Relaxed surfaces of DyPdIn (P-62m)

Miller indices refer to the conventional cell with roughly a = 7.7 Å, c = 3.8 Å. A slab's termination, or an adsorbate's site, needn't be the most stable one. Unless it was free, the lattice is the bulk crystal's, which may come from another functional.

A (11-21) slab (9 Dy, 9 In and 9 Pd atoms), relaxed in RPBE with the first 9 atoms held:
27
Lattice="8.7203 0 0 -1.7691 8.539 0 0 0 22.2216" pbc="T T F"
Pd 6.088 0.337 10.423
Pd -0.905 6.029 10.423
Dy 6.301 3.38 10.678
Dy 2.032 6.856 10.678
In 3.5 1.514 11.138
In 0.773 3.735 11.138
Dy 0.304 0.374 11.287
In 5.228 6.422 11.744
Pd 3.455 4.244 11.799
Pd 6.14 3.744 7.916
Pd 2.421 6.772 7.916
Dy 4.531 1.186 8.126
Dy 0.242 4.677 8.126
In 7.843 1.48 8.224
In -0.142 7.98 8.224
Dy 5.477 6.728 8.646
In 3.475 4.269 8.796
Pd 1.721 2.114 9.021
Pd 7.856 2.491 13.205
Pd 0.845 8.198 13.205
Dy 5.603 0.469 13.375
Dy -0.678 5.582 13.375
Dy 2.072 2.546 13.854
In 5.256 3.69 14.048
In 2.547 5.896 14.048
Pd 5.288 6.496 14.45
In 0.048 0.06 14.568

A (11-21) slab (9 Dy, 9 In and 9 Pd atoms), relaxed in RPBE with the first 15 atoms held:
27
Lattice="8.7203 0 0 -1.7691 8.539 0 0 0 22.2216" pbc="T T F"
Pd 6.14 3.744 6.666
Pd 2.421 6.772 6.666
Dy 4.531 1.186 6.876
Dy 0.242 4.677 6.876
In 7.843 1.48 6.974
In -0.142 7.98 6.974
Dy 5.477 6.728 7.396
In 3.475 4.269 7.546
Pd 1.721 2.114 7.771
Pd 6.088 0.337 9.173
Pd -0.905 6.029 9.173
Dy 6.301 3.38 9.428
Dy 2.032 6.856 9.428
In 3.5 1.514 9.888
In 0.773 3.735 9.888
Dy 0.327 0.401 9.968
Pd 3.46 4.25 10.443
In 5.199 6.387 10.495
Pd 7.849 2.49 11.936
Pd 0.845 8.191 11.936
Dy 5.604 0.467 12.114
Dy -0.68 5.582 12.114
Dy 2.07 2.543 12.584
In 5.227 3.694 12.772
In 2.557 5.867 12.772
Pd 5.29 6.498 13.199
In 0.051 0.063 13.275

A (11-21) slab (9 Dy, 9 In and 9 Pd atoms), relaxed in RPBE with the first 14 atoms held:
27
Lattice="8.7203 0 0 -1.7691 8.539 0 0 0 22.2216" pbc="T T F"
In 0.048 0.06 6.404
Pd 5.288 6.496 6.522
In 5.256 3.69 6.923
In 2.547 5.896 6.923
Dy 2.072 2.546 7.118
Dy 5.603 0.469 7.596
Dy -0.678 5.582 7.596
Pd 7.856 2.491 7.766
Pd 0.845 8.198 7.766
Pd 3.455 4.244 9.173
In 5.228 6.422 9.228
Dy 0.304 0.374 9.684
In 3.5 1.514 9.833
In 0.773 3.735 9.833
Dy 6.29 3.382 10.253
Dy 2.035 6.845 10.253
Pd 6.088 0.342 10.537
Pd -0.9 6.031 10.537
Pd 1.731 2.127 11.948
In 3.484 4.279 12.172
Dy 5.486 6.739 12.319
In 7.849 1.491 12.735
In -0.133 7.988 12.735
Dy 4.541 1.193 12.836
Dy 0.247 4.688 12.836
Pd 6.15 3.751 13.026
Pd 2.425 6.783 13.026

A (11-21) slab with O added as an adsorbate (9 Dy, 9 In, 1 O and 9 Pd atoms), relaxed in RPBE with the first 15 atoms held:
28
Lattice="8.7203 0 0 -1.7691 8.539 0 0 0 22.2216" pbc="T T F"
Pd 6.14 3.744 6.666
Pd 2.421 6.772 6.666
Dy 4.531 1.186 6.876
Dy 0.242 4.677 6.876
In 7.843 1.48 6.974
In -0.142 7.98 6.974
Dy 5.477 6.728 7.396
In 3.475 4.269 7.546
Pd 1.721 2.114 7.771
Pd 6.088 0.337 9.173
Pd -0.905 6.029 9.173
Dy 6.301 3.38 9.428
Dy 2.032 6.856 9.428
In 3.5 1.514 9.888
In 0.773 3.735 9.888
Dy 0.306 0.413 9.956
Pd 3.489 4.233 10.506
In 5.149 6.463 10.496
Pd 0.752 8.075 11.839
Pd 7.791 2.492 11.898
Dy -0.691 5.573 12.099
Dy 5.426 0.577 12.354
Dy 2.308 2.468 12.728
In 5.383 3.838 12.792
In 2.549 5.865 12.751
In 0.009 0.103 13.209
Pd 5.246 6.559 13.212
O 4.209 1.948 13.474

A (11-21) slab with O added as an adsorbate (9 Dy, 9 In, 1 O and 9 Pd atoms), relaxed in RPBE with the first 14 atoms held:
28
Lattice="8.7203 0 0 -1.7691 8.539 0 0 0 22.2216" pbc="T T F"
In 0.048 0.06 6.404
Pd 5.288 6.496 6.522
In 5.256 3.69 6.923
In 2.547 5.896 6.923
Dy 2.072 2.546 7.118
Dy 5.603 0.469 7.596
Dy -0.678 5.582 7.596
Pd 7.856 2.491 7.766
Pd 0.845 8.198 7.766
Pd 3.455 4.244 9.173
In 5.228 6.422 9.228
Dy 0.304 0.374 9.684
In 3.5 1.514 9.833
In 0.773 3.735 9.833
Dy 6.251 3.431 10.229
Dy 2.032 6.824 10.256
Pd 6.124 0.415 10.412
Pd -0.906 6.039 10.483
Pd 1.817 2.162 11.948
In 3.503 4.313 12.195
In 7.928 1.673 12.529
Dy 5.367 6.939 12.529
In -0.1 8.027 12.642
Dy 0.222 4.784 12.821
Dy 4.722 1.09 12.962
Pd 6.149 3.802 12.993
Pd 2.314 6.666 13.082
O 4.223 8.178 13.773

A (11-21) slab with CO added as an adsorbate (1 C, 9 Dy, 9 In, 1 O and 9 Pd atoms), relaxed in RPBE with the first 15 atoms held:
29
Lattice="8.7203 0 0 -1.7691 8.539 0 0 0 22.2216" pbc="T T F"
Pd 6.14 3.744 6.666
Pd 2.421 6.772 6.666
Dy 4.531 1.186 6.876
Dy 0.242 4.677 6.876
In 7.843 1.48 6.974
In -0.142 7.98 6.974
Dy 5.477 6.728 7.396
In 3.475 4.269 7.546
Pd 1.721 2.114 7.771
Pd 6.088 0.337 9.173
Pd -0.905 6.029 9.173
Dy 6.301 3.38 9.428
Dy 2.032 6.856 9.428
In 3.5 1.514 9.888
In 0.773 3.735 9.888
Dy 0.333 0.381 9.971
Pd 3.436 4.254 10.381
In 5.224 6.367 10.484
Pd 0.888 8.131 11.925
Pd 7.868 2.469 11.959
Dy 5.64 0.446 12.109
Dy -0.696 5.601 12.213
Dy 2.118 2.513 12.63
In 5.152 3.723 12.706
In 2.618 5.853 12.679
Pd 5.286 6.57 13.199
In 0.111 0.062 13.307
C 0.284 3.612 13.625
O -0.468 4.325 14.281

A (11-21) slab with CO added as an adsorbate (1 C, 9 Dy, 9 In, 1 O and 9 Pd atoms), relaxed in RPBE with the first 14 atoms held:
29
Lattice="8.7203 0 0 -1.7691 8.539 0 0 0 22.2216" pbc="T T F"
In 0.048 0.06 6.404
Pd 5.288 6.496 6.522
In 5.256 3.69 6.923
In 2.547 5.896 6.923
Dy 2.072 2.546 7.118
Dy 5.603 0.469 7.596
Dy -0.678 5.582 7.596
Pd 7.856 2.491 7.766
Pd 0.845 8.198 7.766
Pd 3.455 4.244 9.173
In 5.228 6.422 9.228
Dy 0.304 0.374 9.684
In 3.5 1.514 9.833
In 0.773 3.735 9.833
Dy 6.27 3.386 10.232
Dy 2.017 6.836 10.211
Pd 6.062 0.347 10.49
Pd -0.885 6.015 10.506
Pd 1.724 2.102 11.949
In 3.445 4.263 12.168
Dy 5.416 6.747 12.408
In 7.833 1.506 12.622
In -0.129 7.953 12.654
Dy 0.227 4.668 12.84
Dy 4.518 1.245 12.963
Pd 6.134 3.764 12.99
Pd 2.429 6.754 13.002
C 4.084 7.827 14.078
O 5.329 0.082 14.872

A (11-21) slab with CO added as an adsorbate (1 C, 9 Dy, 9 In, 1 O and 9 Pd atoms), relaxed in RPBE with the first 14 atoms held:
29
Lattice="8.7203 0 0 -1.7691 8.539 0 0 0 22.2216" pbc="T T F"
In 0.048 0.06 6.404
Pd 5.288 6.496 6.522
In 5.256 3.69 6.923
In 2.547 5.896 6.923
Dy 2.072 2.546 7.118
Dy 5.603 0.469 7.596
Dy -0.678 5.582 7.596
Pd 7.856 2.491 7.766
Pd 0.845 8.198 7.766
Pd 3.455 4.244 9.173
In 5.228 6.422 9.228
Dy 0.304 0.374 9.684
In 3.5 1.514 9.833
In 0.773 3.735 9.833
Dy 6.275 3.373 10.195
Dy 2.069 6.839 10.237
Pd 6.101 0.353 10.526
Pd -0.88 6.048 10.496
Pd 1.755 2.173 11.949
In 3.549 4.278 12.181
Dy 5.553 6.771 12.324
In 7.884 1.51 12.691
In -0.063 8.027 12.665
Dy 4.596 1.208 12.837
Dy 0.242 4.778 12.873
Pd 2.49 6.79 12.994
Pd 6.205 3.729 13.145
C 6.941 5.155 14.465
O 6.549 5.479 15.535

A (11-21) slab with C added as an adsorbate (1 C, 9 Dy, 9 In and 9 Pd atoms), relaxed in RPBE with the first 14 atoms held:
28
Lattice="8.7203 0 0 -1.7691 8.539 0 0 0 22.2216" pbc="T T F"
In 0.048 0.06 6.404
Pd 5.288 6.496 6.522
In 5.256 3.69 6.923
In 2.547 5.896 6.923
Dy 2.072 2.546 7.118
Dy 5.603 0.469 7.596
Dy -0.678 5.582 7.596
Pd 7.856 2.491 7.766
Pd 0.845 8.198 7.766
Pd 3.455 4.244 9.173
In 5.228 6.422 9.228
Dy 0.304 0.374 9.684
In 3.5 1.514 9.833
In 0.773 3.735 9.833
Dy 2.015 6.832 10.191
Dy 6.276 3.319 10.252
Pd -0.861 5.995 10.465
Pd 6.044 0.275 10.627
Pd 1.582 2.051 11.949
In 3.413 4.323 12.098
Dy 5.672 6.619 12.403
In -0.03 7.9 12.691
Dy 0.267 4.664 12.836
Pd 2.637 6.919 12.884
C 4.312 8.399 12.872
Dy 4.395 1.372 13.029
In 7.752 1.428 12.969
Pd 6.12 3.76 13.036

A (11-21) slab with C added as an adsorbate (1 C, 9 Dy, 9 In and 9 Pd atoms), relaxed in RPBE with the first 15 atoms held:
28
Lattice="8.7203 0 0 -1.7691 8.539 0 0 0 22.2216" pbc="T T F"
Pd 6.14 3.744 6.666
Pd 2.421 6.772 6.666
Dy 4.531 1.186 6.876
Dy 0.242 4.677 6.876
In 7.843 1.48 6.974
In -0.142 7.98 6.974
Dy 5.477 6.728 7.396
In 3.475 4.269 7.546
Pd 1.721 2.114 7.771
Pd 6.088 0.337 9.173
Pd -0.905 6.029 9.173
Dy 6.301 3.38 9.428
Dy 2.032 6.856 9.428
In 3.5 1.514 9.888
In 0.773 3.735 9.888
Dy 0.32 0.379 10.05
Pd 3.413 4.233 10.396
In 5.188 6.35 10.518
Pd 7.567 3.074 11.991
Pd 1.134 8.173 12.032
Dy -0.576 5.801 12.091
Dy 6.092 0.481 12.172
C -0.241 1.244 12.186
Dy 1.847 2.386 12.606
In 5.008 3.757 12.758
In 2.693 5.857 12.793
Pd 5.438 6.5 13.276
In -1.333 8.335 13.833

A (11-21) slab with C added as an adsorbate (1 C, 9 Dy, 9 In and 9 Pd atoms), relaxed in RPBE with the first 15 atoms held:
28
Lattice="8.7203 0 0 -1.7691 8.539 0 0 0 22.2216" pbc="T T F"
Pd 6.14 3.744 6.666
Pd 2.421 6.772 6.666
Dy 4.531 1.186 6.876
Dy 0.242 4.677 6.876
In 7.843 1.48 6.974
In -0.142 7.98 6.974
Dy 5.477 6.728 7.396
In 3.475 4.269 7.546
Pd 1.721 2.114 7.771
Pd 6.088 0.337 9.173
Pd -0.905 6.029 9.173
Dy 6.301 3.38 9.428
Dy 2.032 6.856 9.428
In 3.5 1.514 9.888
In 0.773 3.735 9.888
Dy 0.249 0.43 9.907
Pd 3.488 4.219 10.511
In 5.273 6.343 10.534
Pd 7.881 2.526 11.916
C 1.816 7.096 11.875
Pd 2.227 0.066 11.983
Dy 5.39 0.196 12.119
Dy -0.283 5.717 12.096
Dy 2.03 2.684 12.665
In 5.391 3.563 12.787
In 2.899 5.631 13.198
Pd 5.52 6.37 13.24
In 8.54 0.183 13.326

A (11-21) slab with C added as an adsorbate (1 C, 9 Dy, 9 In and 9 Pd atoms), relaxed in RPBE with the first 15 atoms held:
28
Lattice="8.7203 0 0 -1.7691 8.539 0 0 0 22.2216" pbc="T T F"
Pd 6.14 3.744 6.666
Pd 2.421 6.772 6.666
Dy 4.531 1.186 6.876
Dy 0.242 4.677 6.876
In 7.843 1.48 6.974
In -0.142 7.98 6.974
Dy 5.477 6.728 7.396
In 3.475 4.269 7.546
Pd 1.721 2.114 7.771
Pd 6.088 0.337 9.173
Pd -0.905 6.029 9.173
Dy 6.301 3.38 9.428
Dy 2.032 6.856 9.428
In 3.5 1.514 9.888
In 0.773 3.735 9.888
Dy 0.355 0.408 10.003
Pd 3.535 4.308 10.456
In 5.271 6.422 10.499
C 1.673 4.89 11.661
Pd 7.842 2.572 11.982
Pd 0.962 8.4 12.042
Dy 5.747 0.648 12.077
Dy -0.467 5.711 12.094
Dy 2.187 2.806 12.639
In 5.362 3.904 12.781
In 2.767 6.296 13.067
Pd 5.479 6.734 13.175
In 0.22 0.284 13.324
